Relaxed structures: AlAs/In0.4375Al0.5625P on AlAs0.875P0.125(001)

Each layer is strained to the substrate's lattice, and an alloy is one quasirandom cell.

Bulk In0.4375Al0.5625P, strained in its (001) plane (9 Al, 7 In and 16 P atoms), relaxed in r2SCAN+rVV10:
32
Lattice="7.9762 0 0 0 7.9762 0 0 0 11.2797" pbc="T T T"
Al 4.019 4.016 0.758
In 7.938 4.024 0.761
Al 4.022 7.942 0.768
In 7.942 7.939 0.761
P 2.099 4.099 2.118
P 2.091 7.867 2.143
P 5.867 3.988 2.231
P 5.882 7.975 2.254
Al 2.041 5.968 3.545
In 2.045 2.009 3.552
Al 5.935 2.009 3.558
Al 5.936 5.967 3.552
P -0.001 5.884 4.798
P 7.87 2.092 4.909
P 3.989 5.981 4.933
P 4.103 1.993 5.045
Al 4.016 4.019 6.296
Al 7.941 4.022 6.281
Al 4.019 7.944 6.298
In 7.938 7.943 6.29
P 1.999 3.99 7.547
P 2.101 0.002 7.637
P 5.968 4.101 7.662
P 5.866 7.869 7.753
In 2.055 2.018 9.137
In 5.927 2.016 9.137
In 2.053 5.961 9.137
Al 5.934 5.965 9.139
P 7.874 5.981 10.459
P 0.004 1.994 10.574
P 4.105 5.97 10.664
P 3.992 1.999 10.779

A superlattice of the two layers (38 Al, 24 As, 10 In and 24 P atoms), relaxed in r2SCAN:
96
Lattice="7.9762 0 0 0 7.9762 0 0 0 33.9923" pbc="T T T"
Al 4.003 4.003 0.735
Al 7.96 4.004 0.678
Al 4.003 7.96 0.734
Al 7.961 7.963 0.691
As 1.979 3.989 2.113
As 5.997 4.006 2.147
As 1.982 7.975 2.115
As 5.994 7.958 2.15
Al 1.987 1.996 3.541
Al 5.989 1.996 3.549
Al 1.987 5.981 3.545
Al 5.99 5.981 3.581
As 0.002 1.994 4.977
As 3.986 1.995 4.966
As 0.01 5.982 4.99
As 3.979 5.982 4.978
Al 0.004 0.003 6.405
Al 3.985 0.003 6.4
Al 0.003 3.986 6.404
Al 3.985 3.986 6.4
As 1.993 0.002 7.829
As 5.984 0 7.824
As 1.993 3.987 7.828
As 5.984 3.988 7.823
Al 5.988 1.995 9.249
Al 1.989 1.995 9.251
Al 1.99 5.982 9.252
Al 5.988 5.982 9.251
As 0.002 1.996 10.686
As 3.987 1.995 10.657
As 0.001 5.981 10.691
As 3.988 5.981 10.663
Al 0.003 0.003 12.117
Al 3.986 0.004 12.076
Al 0.003 3.986 12.123
Al 3.986 3.985 12.08
As 2.018 0.003 13.526
As 5.96 0.009 13.514
As 2.019 3.985 13.533
As 5.958 3.979 13.521
Al 5.941 5.986 14.923
Al 2.041 1.99 14.964
Al 5.937 1.99 14.959
Al 2.041 5.986 14.953
As 7.964 5.985 16.248
As 7.975 1.99 16.281
As 4.009 5.993 16.434
As 3.99 1.983 16.47
Al 4.003 4.004 17.876
In 7.952 4.004 17.898
Al 4.004 7.959 17.918
In 7.954 7.96 17.907
P 5.86 3.985 19.347
P 2.105 4.081 19.268
P 2.09 7.884 19.308
P 5.88 0.002 19.386
In 2.047 2.011 20.727
Al 5.931 2.012 20.698
Al 2.042 5.964 20.686
Al 5.933 5.964 20.683
P 7.972 5.881 21.938
P 7.86 2.093 22.061
P 3.991 5.98 22.077
P 4.112 1.993 22.204
Al 4.018 4.022 23.449
Al 7.938 4.024 23.431
In 7.935 7.939 23.442
Al 4.021 7.941 23.451
P 1.998 3.991 24.698
P 2.101 0.001 24.793
P 5.968 4.102 24.817
P 5.864 7.867 24.913
In 2.058 2.021 26.298
In 5.927 2.019 26.296
In 2.055 5.959 26.298
Al 5.933 5.961 26.298
P 7.872 5.977 27.614
P 0.004 1.997 27.735
P 4.108 5.961 27.83
P 3.994 2.008 27.95
Al 4.024 4.019 29.23
In 7.936 4.027 29.207
Al 4.024 7.94 29.203
In 7.937 7.935 29.195
P 2.087 4.109 30.58
P 2.092 7.854 30.565
P 5.883 3.991 30.708
P 5.88 7.971 30.692
In 2.027 1.99 31.97
Al 5.948 1.99 32.015
Al 2.026 5.985 32.007
Al 5.95 5.985 32.021
P 0.002 5.989 33.312
P 7.887 1.988 33.385
P 3.986 5.983 33.384
P 4.078 1.993 33.459
